Relaxed structures: Fm-3m Al(100) on P-1 HfZrO4(110) [baddeleyite (110)]

15 cells of Al(100) on 3 of HfZrO4(110), with [011] along [1-1-1]; the film is strained by +0.9% and −4.0% in the plane and +1.9% along its normal. The learned potential PET-MAD placed the film on the substrate, for up to three pairs of terminations. DFT then relaxed up to 6 Å on each side of the interface, with the rest of the substrate held and the rest of the film rigid, and the same atoms of each slab alone.

The interface (Al90Hf30O120Zr30), relaxed in r2SCAN+rVV10:
270
Lattice="-4.4739 7.2366 0 -11.41 -7.2366 0 0 0 43.2" pbc="T T F"
O -8.845 -3.066 6.987
O -11.625 -2.977 7.036
O -6.331 -2.977 7.036
O -8.024 4.171 6.987
O -2.73 4.171 6.987
O -5.51 4.26 7.036
O -14.426 -0.101 7.113
O -9.131 -0.101 7.113
O -3.837 -0.101 7.113
Zr -12.803 -4.66 7.349
Zr -7.509 -4.66 7.349
O -11.842 0.484 7.316
O -6.548 0.484 7.316
O -1.253 0.484 7.316
Zr -6.688 2.577 7.349
Hf -12.895 -1.35 7.497
Hf -7.6 -1.35 7.497
Hf -2.305 -1.35 7.497
O -11.128 -4.966 8.47
O -10.307 2.271 8.47
O -5.013 2.271 8.47
Hf -10.159 -3.165 8.613
Hf -9.338 4.072 8.613
Hf -4.044 4.072 8.613
Zr -15.456 0.232 8.749
Zr -10.162 0.231 8.749
Zr -4.867 0.231 8.749
O -8.506 -4.538 9.003
O -7.685 2.699 9.003
O -2.39 2.699 9.003
O -11.428 -1.46 9.071
O -6.133 -1.46 9.071
O -5.312 5.776 9.071
O -14.053 -1.551 9.184
O -8.758 -1.551 9.184
O -3.463 -1.551 9.184
O -14.272 0.665 10.54
O -8.977 0.665 10.54
O -3.683 0.665 10.54
O -11.631 0.752 10.61
O -6.337 0.752 10.61
O -1.042 0.752 10.61
O -10.158 -3.607 10.691
O -9.338 3.63 10.691
O -4.043 3.63 10.691
Zr -12.817 -1.013 10.852
Zr -7.522 -1.013 10.852
Zr -2.227 -1.013 10.852
Hf -8.45 -4.854 11.04
Hf -7.629 2.382 11.04
Hf -2.334 2.382 11.04
O -12.816 -3.05 11.285
O -7.521 -3.05 11.285
O -6.7 4.187 11.285
O -11.071 -1.292 12.008
O -5.777 -1.292 12.008
O -4.956 5.944 12.008
Hf -11.011 -6.716 12.319
Hf -10.19 0.521 12.319
Hf -4.896 0.52 12.319
Zr -11.079 -3.291 12.506
Zr -5.784 -3.292 12.506
Zr -4.963 3.945 12.506
O -13.732 -0.681 12.627
O -8.438 -0.681 12.627
O -3.143 -0.681 12.627
O -12.308 -5.076 12.722
O -11.487 2.16 12.722
O -6.193 2.16 12.722
O -9.66 -5.016 12.771
O -8.839 2.221 12.771
O -3.544 2.221 12.771
O -12.446 -2.77 14.225
O -9.799 -2.831 14.176
O -7.151 -2.77 14.225
O -4.505 -2.831 14.176
O -3.684 4.405 14.176
O -6.33 4.466 14.225
O -15.495 0.071 14.32
O -10.201 0.071 14.32
O -4.906 0.071 14.32
Zr -8.38 -4.555 14.441
Zr -7.559 2.681 14.441
Zr -2.265 2.681 14.441
Hf -13.742 -1.131 14.627
Hf -8.448 -1.131 14.627
Hf -3.153 -1.131 14.627
O -12.862 0.682 14.938
O -7.567 0.682 14.938
O -2.272 0.682 14.938
O -11.905 -4.809 15.632
O -11.084 2.428 15.632
O -5.79 2.428 15.632
Hf -11.024 -2.996 15.943
Hf -5.729 -2.996 15.943
Hf -4.909 4.24 15.943
Zr -11.092 0.429 16.13
Zr -5.797 0.428 16.13
Zr -0.503 0.428 16.13
O -9.271 -4.197 16.251
O -12.321 -1.357 16.346
O -7.026 -1.357 16.346
O -8.451 3.039 16.251
O -3.156 3.039 16.251
O -6.206 5.88 16.346
O -14.967 -1.296 16.395
O -9.673 -1.296 16.395
O -4.378 -1.296 16.395
O -10.633 -6.348 17.8
O -12.459 0.95 17.849
O -9.812 0.889 17.8
O -7.164 0.95 17.849
O -4.518 0.889 17.8
O -1.869 0.95 17.849
O -11.034 -3.446 17.944
O -5.74 -3.446 17.944
O -4.919 3.791 17.944
Zr -13.688 -0.835 18.065
Zr -8.393 -0.835 18.065
Zr -3.098 -0.835 18.065
Hf -9.282 -4.647 18.252
Hf -8.461 2.589 18.252
Hf -3.166 2.589 18.252
O -13.695 -2.835 18.563
O -8.401 -2.835 18.563
O -7.58 4.402 18.563
O -5.791 6.138 19.242
O -11.919 -1.086 19.265
O -6.607 -1.09 19.258
Hf -11.026 0.722 19.57
Hf -5.726 0.713 19.592
Hf -0.461 0.727 19.558
Zr -11.934 -3.09 19.747
Zr -6.639 -3.095 19.746
Zr -5.823 4.135 19.75
O -14.576 -0.46 19.854
O -9.271 -0.476 19.892
O -3.946 -0.455 19.9
O -7.869 -4.884 19.977
O -10.517 -4.795 20.021
O -7.036 2.344 19.977
O -9.687 2.438 20.026
O -4.384 2.434 20.033
O -1.753 2.366 19.98
O -10.677 -2.606 21.432
O -8.027 -2.594 21.408
O -5.356 -2.605 21.427
O -7.193 4.612 21.439
O -4.553 4.601 21.431
O -13.299 -2.574 21.465
O -0.462 0.284 21.543
O -11.022 0.31 21.58
O -5.698 0.295 21.611
Zr -9.263 -4.317 21.7
Zr -8.418 2.886 21.715
Zr -3.107 2.883 21.719
Hf -14.61 -0.92 21.834
Hf -9.297 -0.913 21.934
Hf -3.957 -0.917 21.928
O -13.751 0.913 22.206
O -8.389 0.897 22.179
O -3.121 0.929 22.262
O -12.716 -4.609 22.913
O -7.537 -4.58 22.907
O -6.673 2.646 22.989
Hf -6.609 -2.779 23.1
Hf -11.892 -2.79 23.166
Hf -5.749 4.44 23.171
Zr -12.01 0.64 23.321
O -7.81 -1.159 23.421
O -2.46 -1.162 23.405
Zr -6.678 0.576 23.375
Zr -1.34 0.578 23.384
O -9.448 3.133 23.483
O -10.072 -3.807 23.558
O -13.23 -1.155 23.554
O -3.964 3.343 23.564
O -4.334 6.18 23.591
O -5.193 -1.138 23.701
O -10.613 -1.031 23.688
Al -14.458 -1.048 24.983
Al -9.591 2.518 25.186
Al -9.663 -3.915 25.334
Al -3.667 3.091 25.34
Al -4.763 -1.248 25.514
Al -10.584 -1.152 25.584
Al -11.293 -5.954 26.063
Al -12.616 -3.105 26.11
Al -7.078 -2.923 26.109
Al -8.301 0.2 26.117
Al -2.595 0.556 26.157
Al -12.157 1.198 26.161
Al -5.781 1.358 26.163
Al -7.448 3.792 26.176
Al -5.271 5.288 26.287
Al -4.969 -3.022 28.037
Al -8.791 -1.97 27.969
Al -12.465 -1.051 27.951
Al -6.422 -0.645 27.989
Al -10.918 -3.532 28.095
Al -2.741 -1.509 28.136
Al -10.222 0.46 28.083
Al -1.869 2.323 28.104
Al -3.302 4.719 28.053
Al -9.521 -5.939 28.165
Al -0.417 -0.107 28.235
Al -7.912 1.868 28.152
Al -5.601 3.294 28.162
Al -7.267 -4.426 28.255
Al -4.178 0.889 28.264
Al -9.13 -3.928 30.135
Al -12.878 -2.959 30.12
Al -6.863 -2.474 30.122
Al -10.616 -1.532 30.067
Al -4.579 -1.068 30.113
Al -14.37 -0.593 30.108
Al -8.338 -0.11 30.098
Al -9.81 2.33 30.124
Al -3.746 2.828 30.124
Al -7.545 3.799 30.134
Al -11.408 -5.383 30.154
Al -2.272 0.39 30.178
Al -12.098 0.846 30.163
Al -6.077 1.352 30.151
Al -5.252 5.197 30.15
Al -9.52 -5.879 32.123
Al -7.237 -4.431 32.123
Al -11.011 -3.467 32.123
Al -4.955 -2.984 32.123
Al -8.729 -2.019 32.123
Al -2.674 -1.537 32.123
Al -12.502 -1.054 32.123
Al -6.447 -0.572 32.123
Al -0.392 -0.09 32.123
Al -10.22 0.393 32.123
Al -4.165 0.875 32.123
Al -7.938 1.84 32.123
Al -1.883 2.323 32.123
Al -5.656 3.288 32.123
Al -3.374 4.735 32.123
Al -11.409 -5.397 34.165
Al -9.127 -3.95 34.165
Al -12.9 -2.985 34.165
Al -6.845 -2.502 34.165
Al -10.618 -1.537 34.165
Al -4.563 -1.055 34.165
Al -14.391 -0.573 34.165
Al -8.336 -0.09 34.165
Al -2.281 0.392 34.165
Al -12.109 0.875 34.165
Al -6.054 1.357 34.165
Al -9.827 2.322 34.165
Al -3.772 2.804 34.165
Al -7.545 3.769 34.165
Al -5.263 5.217 34.165
Al -9.521 -5.881 36.217
Al -7.239 -4.434 36.217
Al -11.012 -3.469 36.217
Al -4.957 -2.986 36.217
Al -8.73 -2.022 36.217
Al -2.675 -1.539 36.217
Al -12.503 -1.057 36.217
Al -6.448 -0.574 36.217
Al -0.393 -0.092 36.217
Al -10.221 0.391 36.217
Al -4.166 0.873 36.217
Al -7.939 1.838 36.217
Al -1.884 2.32 36.217
Al -5.657 3.285 36.217
Al -3.375 4.733 36.217

The strained slab of Fm-3m Al(100) alone (Al90), relaxed in r2SCAN+rVV10:
90
Lattice="-4.4739 7.2366 0 -11.41 -7.2366 0 0 0 24" pbc="T T F"
Al -11.408 -5.416 6.968
Al -9.126 -3.969 6.968
Al -12.899 -3.004 6.968
Al -6.844 -2.521 6.968
Al -10.617 -1.556 6.968
Al -4.562 -1.074 6.968
Al -14.391 -0.592 6.968
Al -8.336 -0.109 6.968
Al -2.28 0.373 6.968
Al -12.109 0.856 6.968
Al -6.053 1.338 6.968
Al -9.827 2.303 6.968
Al -3.772 2.785 6.968
Al -7.545 3.75 6.968
Al -5.263 5.198 6.968
Al -9.522 -5.898 9.011
Al -7.239 -4.451 9.011
Al -11.013 -3.486 9.011
Al -4.957 -3.004 9.011
Al -8.731 -2.039 9.011
Al -2.675 -1.556 9.011
Al -12.504 -1.074 9.011
Al -6.449 -0.592 9.011
Al -0.394 -0.109 9.011
Al -10.222 0.373 9.011
Al -4.167 0.856 9.011
Al -7.94 1.821 9.011
Al -1.885 2.303 9.011
Al -5.658 3.268 9.011
Al -3.376 4.715 9.011
Al -11.408 -5.416 11.011
Al -9.126 -3.969 11.011
Al -12.899 -3.004 11.011
Al -6.844 -2.521 11.011
Al -10.617 -1.556 11.011
Al -4.562 -1.074 11.011
Al -14.391 -0.592 11.011
Al -8.335 -0.109 11.011
Al -2.28 0.373 11.011
Al -12.109 0.856 11.011
Al -6.053 1.338 11.011
Al -9.827 2.303 11.011
Al -3.771 2.786 11.011
Al -7.545 3.75 11.011
Al -5.263 5.198 11.011
Al -9.521 -5.898 13.018
Al -7.239 -4.451 13.018
Al -11.012 -3.486 13.018
Al -4.957 -3.003 13.018
Al -8.73 -2.039 13.018
Al -2.675 -1.556 13.018
Al -12.504 -1.074 13.018
Al -6.449 -0.591 13.018
Al -0.393 -0.109 13.018
Al -10.222 0.374 13.018
Al -4.167 0.856 13.018
Al -7.94 1.821 13.018
Al -1.884 2.303 13.018
Al -5.658 3.268 13.018
Al -3.376 4.716 13.018
Al -11.41 -5.416 15.06
Al -9.128 -3.969 15.06
Al -12.902 -3.004 15.06
Al -6.846 -2.522 15.06
Al -10.62 -1.557 15.06
Al -4.564 -1.074 15.06
Al -14.393 -0.592 15.06
Al -8.338 -0.109 15.06
Al -2.282 0.373 15.06
Al -12.111 0.856 15.06
Al -6.056 1.338 15.06
Al -9.829 2.303 15.06
Al -3.774 2.785 15.06
Al -7.547 3.75 15.06
Al -5.265 5.197 15.06
Al -9.523 -5.9 17.112
Al -7.241 -4.453 17.112
Al -11.014 -3.488 17.112
Al -4.958 -3.006 17.112
Al -8.732 -2.041 17.112
Al -2.676 -1.558 17.112
Al -12.505 -1.076 17.112
Al -6.45 -0.594 17.112
Al -0.395 -0.111 17.112
Al -10.223 0.371 17.112
Al -4.168 0.854 17.112
Al -7.941 1.819 17.112
Al -1.886 2.301 17.112
Al -5.659 3.266 17.112
Al -3.377 4.713 17.112
